Relaxed structures from a DFT study of the reaction Ga* + SnCl4(g) → [1 Sn in Ga's place, with 1 Cl adsorbed]* + GaCl3(g) at a top Ga atom (originally bonded to 3 O) on bare β-Ga2O3(010)

They can include metastable forms and reference structures, such as a clean host or a free molecule. Learned potentials proposed many of the starting structures, and made any amorphous part.

A slab (ClGa47O72Sn), relaxed in r2SCAN+rVV10 with the first 40 atoms held:
121
Lattice="11.595 0 0 -2.9132 11.8541 0 0 0 27.5" pbc="T T F"
O 1.456 0.069 6.014
O 7.253 0.069 6.014
O 1.499 3.641 6.036
O 7.296 3.641 6.036
O 4.134 3.983 6
O 9.931 3.983 6
O -1.263 7.878 6
O 4.535 7.878 6
O 1.372 8.219 6.035
O 7.17 8.219 6.035
O 1.416 11.791 6.014
O 7.213 11.791 6.014
Ga 1.415 1.8 6.404
Ga 7.213 1.8 6.404
Ga -0.049 4.481 6.366
Ga 5.748 4.481 6.366
Ga 2.92 7.38 6.366
Ga 8.718 7.38 6.366
Ga 1.456 10.06 6.404
Ga 7.253 10.06 6.404
Ga 4.34 0.983 7.488
Ga 10.137 0.983 7.488
Ga 3.006 4.064 7.471
Ga 8.803 4.064 7.471
Ga -0.135 7.796 7.471
Ga 5.663 7.796 7.471
Ga -1.469 10.877 7.488
Ga 4.329 10.877 7.488
O 0.099 5.854 7.574
O 5.896 5.854 7.574
O 2.772 6.006 7.574
O 8.57 6.006 7.574
O 0.068 2.008 7.723
O 5.866 2.008 7.723
O 2.818 2.07 7.684
O 8.616 2.07 7.684
O 0.053 9.79 7.684
O 5.85 9.79 7.684
O 2.803 9.852 7.722
O 8.6 9.852 7.722
O 10.01 4.093 9.033
O 4.473 7.78 9.047
O 1.49 0.001 9.091
O 4.295 0.011 9.1
O 10.075 0.023 9.114
O 1.566 3.871 9.141
O 7.374 3.883 9.123
O 4.197 4.06 9.053
O -1.313 7.779 9.058
O 1.317 7.977 9.142
O 7.104 7.979 9.107
O 4.361 11.847 9.095
Ga 1.323 1.906 9.245
Ga 7.116 1.902 9.24
Ga 0.035 4.938 9.201
Ga 5.815 4.911 9.188
Ga 2.863 6.921 9.205
Ga 8.654 6.947 9.188
Ga 7.339 9.963 9.242
Ga 1.537 9.955 9.251
Ga 8.85 4.063 10.509
Ga 5.664 7.823 10.532
Ga 4.314 1.018 10.62
Ga 3.041 3.984 10.558
Ga -0.141 7.843 10.551
O 5.906 9.779 10.628
Ga -1.456 10.838 10.598
Ga 4.353 10.777 10.584
Ga 10.081 1.008 10.658
O 0.105 1.872 10.72
O 5.922 1.904 10.748
O 2.763 2.053 10.666
O 8.564 2.113 10.653
O 0.074 5.939 10.724
O 2.81 5.877 10.704
O 5.836 5.923 10.692
O 8.609 5.95 10.708
O 0.094 9.795 10.661
O 8.521 9.992 10.738
O 2.716 9.996 10.753
O 10.067 4.006 12.02
O 4.362 7.875 11.99
O 7.463 0.024 12.051
O 4.283 3.909 12.097
O -1.393 7.938 12.076
O 7.125 8.008 12.117
O 4.23 0.059 12.226
Ga 7.207 1.931 12.24
O 1.494 3.767 12.23
O 7.222 3.875 12.205
O 1.395 8.014 12.17
O -1.357 11.793 12.215
O 10.055 0.064 12.261
Ga 1.14 1.835 12.325
Ga 0.023 4.957 12.331
Ga 5.754 5.03 12.328
Ga 2.869 6.851 12.307
Ga 8.652 6.937 12.318
Ga 7.311 9.986 12.329
Ga 1.612 9.978 12.363
Ga 2.957 4.062 13.443
Ga 8.746 4.162 13.35
Ga -0.051 7.738 13.396
Ga 5.643 7.822 13.355
Ga -1.515 10.409 13.418
Ga 4.453 1.311 13.542
O 8.654 2.335 13.627
O 5.727 9.652 13.618
Ga 10.102 1.217 13.72
O 2.846 5.807 13.776
O 8.655 5.879 13.781
O -0.006 6.011 13.798
O 5.744 6.094 13.788
O 0.047 9.584 13.758
O 8.47 9.898 13.79
O 6.207 1.267 13.898
O 0.146 1.841 13.868
O 2.719 10.047 13.878
Sn 4.312 11.106 13.852
O 3.051 2.295 13.988
Cl 8.877 0.08 15.484

A slab (ClGa47O72Sn), relaxed in r2SCAN+rVV10 with the first 40 atoms held:
121
Lattice="11.595 0 0 -2.9132 11.8541 0 0 0 27.5" pbc="T T F"
O 1.456 0.069 6.014
O 7.253 0.069 6.014
O 1.499 3.641 6.036
O 7.296 3.641 6.036
O 4.134 3.983 6
O 9.931 3.983 6
O -1.263 7.878 6
O 4.535 7.878 6
O 1.372 8.219 6.035
O 7.17 8.219 6.035
O 1.416 11.791 6.014
O 7.213 11.791 6.014
Ga 1.415 1.8 6.404
Ga 7.213 1.8 6.404
Ga -0.049 4.481 6.366
Ga 5.748 4.481 6.366
Ga 2.92 7.38 6.366
Ga 8.718 7.38 6.366
Ga 1.456 10.06 6.404
Ga 7.253 10.06 6.404
Ga 4.34 0.983 7.488
Ga 10.137 0.983 7.488
Ga 3.006 4.064 7.471
Ga 8.803 4.064 7.471
Ga -0.135 7.796 7.471
Ga 5.663 7.796 7.471
Ga -1.469 10.877 7.488
Ga 4.329 10.877 7.488
O 0.099 5.854 7.574
O 5.896 5.854 7.574
O 2.772 6.006 7.574
O 8.57 6.006 7.574
O 0.068 2.008 7.723
O 5.866 2.008 7.723
O 2.818 2.07 7.684
O 8.616 2.07 7.684
O 0.053 9.79 7.684
O 5.85 9.79 7.684
O 2.803 9.852 7.722
O 8.6 9.852 7.722
O 4.214 4.074 9.047
O 10.013 4.06 9.025
O -1.329 7.769 9.047
O 4.475 7.793 9.037
O 4.303 0.04 9.138
O 10.079 0.013 9.085
O 1.598 3.861 9.11
O 7.369 3.878 9.149
O 1.285 7.971 9.094
O 7.111 7.995 9.147
O -1.418 11.836 9.112
O 4.371 11.85 9.11
Ga 1.366 1.887 9.241
Ga 7.099 1.9 9.211
Ga 0.053 4.894 9.172
Ga 5.817 4.94 9.21
Ga 8.648 6.937 9.204
Ga 2.851 6.955 9.186
Ga 1.519 9.968 9.228
Ga 7.336 9.959 9.25
Ga 3.043 4.035 10.543
Ga 8.877 4.063 10.499
Ga -0.153 7.771 10.535
Ga 5.627 7.875 10.545
Ga 10.167 1.022 10.582
O 8.593 2.096 10.647
O 0.091 9.774 10.648
O 5.889 9.817 10.649
Ga 4.318 10.795 10.618
Ga 4.334 0.99 10.73
O 0.165 1.894 10.727
O 5.942 1.892 10.747
O 2.797 2.055 10.684
O -0.004 5.852 10.697
O 2.814 5.931 10.68
O 8.566 5.918 10.725
O 5.886 5.982 10.702
O 2.704 9.953 10.709
O 8.528 10.037 10.739
Ga -1.428 10.85 10.664
O 4.303 4.034 12.023
O -1.468 7.843 11.999
O 1.267 7.874 12.024
O 4.372 7.917 12.006
Ga 7.291 1.909 12.112
O 1.546 3.849 12.131
O 10.021 3.905 12.082
O 7.303 0.019 12.169
O 9.994 0.114 12.202
Ga 1.441 9.85 12.246
O -1.324 11.821 12.247
Ga 1.409 1.884 12.315
O 7.16 3.82 12.297
Ga 0.003 4.904 12.318
Ga 5.757 5.105 12.348
Ga 2.85 6.899 12.303
Ga 8.575 6.929 12.339
O 7.123 8.142 12.258
O 1.375 11.823 12.3
Ga 7.484 10.064 12.355
Ga -0.157 7.673 13.34
Ga 10.213 1.474 13.413
Ga 3.006 4.104 13.374
Ga 8.675 4.132 13.394
Ga 5.589 7.94 13.433
O -0.037 9.483 13.608
O 2.64 9.523 13.635
O 8.583 2.236 13.708
O 3.048 2.277 13.672
Ga -1.419 10.679 13.735
O 0.225 2.001 13.769
O 2.855 5.836 13.768
O 8.601 5.852 13.793
O -0.067 5.955 13.781
O 5.76 6.185 13.793
Ga 4.174 0.851 13.946
O 5.596 9.749 13.942
O 8.505 10.123 13.868
Sn 3.948 10.886 13.854
O 5.907 0.654 14.543
Cl -0.281 11.777 15.431

A slab (ClGa47O72Sn), relaxed in r2SCAN+rVV10 with the first 40 atoms held:
121
Lattice="11.595 0 0 -2.9132 11.8541 0 0 0 27.5" pbc="T T F"
O 1.456 0.069 6.014
O 7.253 0.069 6.014
O 1.499 3.641 6.036
O 7.296 3.641 6.036
O 4.134 3.983 6
O 9.931 3.983 6
O -1.263 7.878 6
O 4.535 7.878 6
O 1.372 8.219 6.035
O 7.17 8.219 6.035
O 1.416 11.791 6.014
O 7.213 11.791 6.014
Ga 1.415 1.8 6.404
Ga 7.213 1.8 6.404
Ga -0.049 4.481 6.366
Ga 5.748 4.481 6.366
Ga 2.92 7.38 6.366
Ga 8.718 7.38 6.366
Ga 1.456 10.06 6.404
Ga 7.253 10.06 6.404
Ga 4.34 0.983 7.488
Ga 10.137 0.983 7.488
Ga 3.006 4.064 7.471
Ga 8.803 4.064 7.471
Ga -0.135 7.796 7.471
Ga 5.663 7.796 7.471
Ga -1.469 10.877 7.488
Ga 4.329 10.877 7.488
O 0.099 5.854 7.574
O 5.896 5.854 7.574
O 2.772 6.006 7.574
O 8.57 6.006 7.574
O 0.068 2.008 7.723
O 5.866 2.008 7.723
O 2.818 2.07 7.684
O 8.616 2.07 7.684
O 0.053 9.79 7.684
O 5.85 9.79 7.684
O 2.803 9.852 7.722
O 8.6 9.852 7.722
O 4.211 4.081 9.049
O 10.009 4.067 9.032
O 4.472 7.789 9.033
O 4.298 0.029 9.122
O 7.273 0.008 9.084
O 10.079 0.016 9.098
O 1.59 3.868 9.11
O -1.331 7.764 9.05
O 1.281 7.97 9.096
O 7.122 7.984 9.144
O -1.416 11.838 9.114
Ga 1.341 1.891 9.241
Ga 7.096 1.909 9.249
O 7.361 3.881 9.159
Ga 0.046 4.903 9.176
Ga 5.815 4.947 9.215
Ga 8.651 6.918 9.211
Ga 2.846 6.957 9.18
Ga 1.515 9.962 9.226
Ga 7.352 9.958 9.263
Ga 3.033 4.044 10.537
Ga 8.873 4.033 10.511
Ga -0.154 7.784 10.535
Ga 5.629 7.873 10.529
Ga 4.333 10.756 10.538
Ga 10.125 1.027 10.604
O 0.094 9.773 10.65
O 5.893 9.785 10.601
Ga 4.317 1.002 10.683
O 0.145 1.891 10.729
O 2.782 2.067 10.673
O 8.562 2.104 10.684
O 0.01 5.87 10.7
O 2.825 5.944 10.679
O 8.573 5.901 10.738
O 5.891 5.99 10.714
O 2.712 9.938 10.703
Ga -1.422 10.859 10.67
O 5.918 1.897 10.772
O 8.539 10.04 10.764
O 4.297 4.056 12.018
O -1.444 7.841 12.008
O 4.387 7.952 12.023
O 4.516 11.851 12.03
O 1.544 3.872 12.113
O 10.027 3.902 12.092
O 1.312 7.904 12.054
O 10.055 0.117 12.238
O 1.358 11.826 12.237
Ga 1.403 1.902 12.296
Ga 7.148 1.875 12.262
Ga -0.004 4.915 12.317
Ga 2.878 6.9 12.296
Ga 8.602 6.918 12.346
O 7.179 8.165 12.289
Ga 1.465 9.869 12.252
O -1.306 11.838 12.251
O 7.131 3.799 12.366
Ga 5.764 5.105 12.362
Ga 7.559 10.082 12.424
Ga -0.13 7.678 13.344
Ga 10.248 1.51 13.42
Ga 2.995 4.134 13.362
Ga 8.677 4.117 13.41
Ga 5.639 7.951 13.419
O 3.043 2.313 13.649
O 0 9.486 13.611
O 2.641 9.713 13.716
Sn 4.068 10.957 13.722
Ga 4.246 0.956 13.809
O 0.265 2.023 13.778
O 8.626 2.241 13.758
O 8.617 5.843 13.799
O 2.865 5.859 13.774
O -0.048 5.961 13.785
O 5.768 6.201 13.798
Ga -1.34 10.718 13.751
O 5.681 9.785 13.892
O 8.591 10.156 13.931
O 6.106 0.984 14.046
Cl -0.009 11.797 15.39

A slab (ClGa47O72Sn), relaxed in r2SCAN+rVV10 with the first 40 atoms held:
121
Lattice="11.595 0 0 -2.9132 11.8541 0 0 0 27.5" pbc="T T F"
O 1.456 0.069 6.014
O 7.253 0.069 6.014
O 1.499 3.641 6.036
O 7.296 3.641 6.036
O 4.134 3.983 6
O 9.931 3.983 6
O -1.263 7.878 6
O 4.535 7.878 6
O 1.372 8.219 6.035
O 7.17 8.219 6.035
O 1.416 11.791 6.014
O 7.213 11.791 6.014
Ga 1.415 1.8 6.404
Ga 7.213 1.8 6.404
Ga -0.049 4.481 6.366
Ga 5.748 4.481 6.366
Ga 2.92 7.38 6.366
Ga 8.718 7.38 6.366
Ga 1.456 10.06 6.404
Ga 7.253 10.06 6.404
Ga 4.34 0.983 7.488
Ga 10.137 0.983 7.488
Ga 3.006 4.064 7.471
Ga 8.803 4.064 7.471
Ga -0.135 7.796 7.471
Ga 5.663 7.796 7.471
Ga -1.469 10.877 7.488
Ga 4.329 10.877 7.488
O 0.099 5.854 7.574
O 5.896 5.854 7.574
O 2.772 6.006 7.574
O 8.57 6.006 7.574
O 0.068 2.008 7.723
O 5.866 2.008 7.723
O 2.818 2.07 7.684
O 8.616 2.07 7.684
O 0.053 9.79 7.684
O 5.85 9.79 7.684
O 2.803 9.852 7.722
O 8.6 9.852 7.722
O 4.2 4.112 9.045
O 10.015 4.109 9.027
O 4.465 7.758 9.03
O 4.301 0.005 9.105
O 10.1 0.024 9.123
O 1.571 3.89 9.126
O 7.365 3.899 9.136
O -1.356 7.769 9.057
O 1.276 7.958 9.129
O 7.104 7.972 9.116
O -1.41 11.818 9.119
O 4.357 11.851 9.094
Ga 1.317 1.879 9.246
Ga 0.042 4.943 9.192
Ga 5.818 4.946 9.204
Ga 2.845 6.936 9.196
Ga 8.619 6.911 9.206
Ga 1.538 9.955 9.212
Ga 7.111 1.898 9.268
Ga 7.373 9.967 9.275
Ga 3.035 4.034 10.523
Ga 8.847 4.009 10.482
Ga -0.205 7.835 10.518
Ga 5.632 7.858 10.511
Ga 4.295 1.02 10.641
O 2.777 2.093 10.614
O 8.55 2.104 10.617
O 5.918 9.756 10.596
O 2.823 9.854 10.631
Ga 4.412 10.794 10.582
Ga 10.092 1.043 10.657
O 0.108 1.932 10.728
O 0.031 5.935 10.746
O 2.758 5.942 10.721
O 8.633 5.922 10.747
O 5.897 5.971 10.71
O 0.143 9.721 10.694
Ga -1.409 10.808 10.67
O 5.888 1.922 10.753
O 8.577 9.941 10.759
O 10.002 3.886 12.019
O 4.256 4.049 12.022
O 4.389 7.891 12.012
O 1.627 0.028 12.12
O 7.399 0.016 12.082
O 1.377 11.775 12.11
O 10.021 0.036 12.221
O 1.489 3.782 12.16
Ga -0.037 4.793 12.248
O -1.333 7.874 12.189
O 7.233 8.091 12.247
Ga 1.783 9.946 12.181
Ga 1.353 1.865 12.254
Ga 6.936 1.865 12.376
O 7.106 3.79 12.351
Ga 5.75 5.075 12.353
Ga 2.937 6.831 12.364
Ga 8.644 6.897 12.366
O 1.4 8.028 12.409
Ga 7.556 10.021 12.447
Ga -0.026 7.328 13.323
Ga 2.977 4.023 13.39
Ga 8.687 4.068 13.369
Ga 5.686 7.898 13.381
O 2.945 2.208 13.616
Ga 10.069 1.111 13.728
O 8.635 2.252 13.68
O 5.748 9.703 13.684
Ga 4.064 0.705 13.821
O -0.018 5.671 13.846
O 2.827 5.759 13.805
O 8.692 5.796 13.788
O 5.761 6.16 13.793
O 2.699 9.924 13.798
O 0.261 1.388 13.891
O 8.699 10.165 13.87
Sn 4.243 11.084 13.896
Ga -1.669 11.461 13.934
O 5.955 1.061 13.953
O -0.015 11.437 14.657
Cl 8.842 0.062 15.536
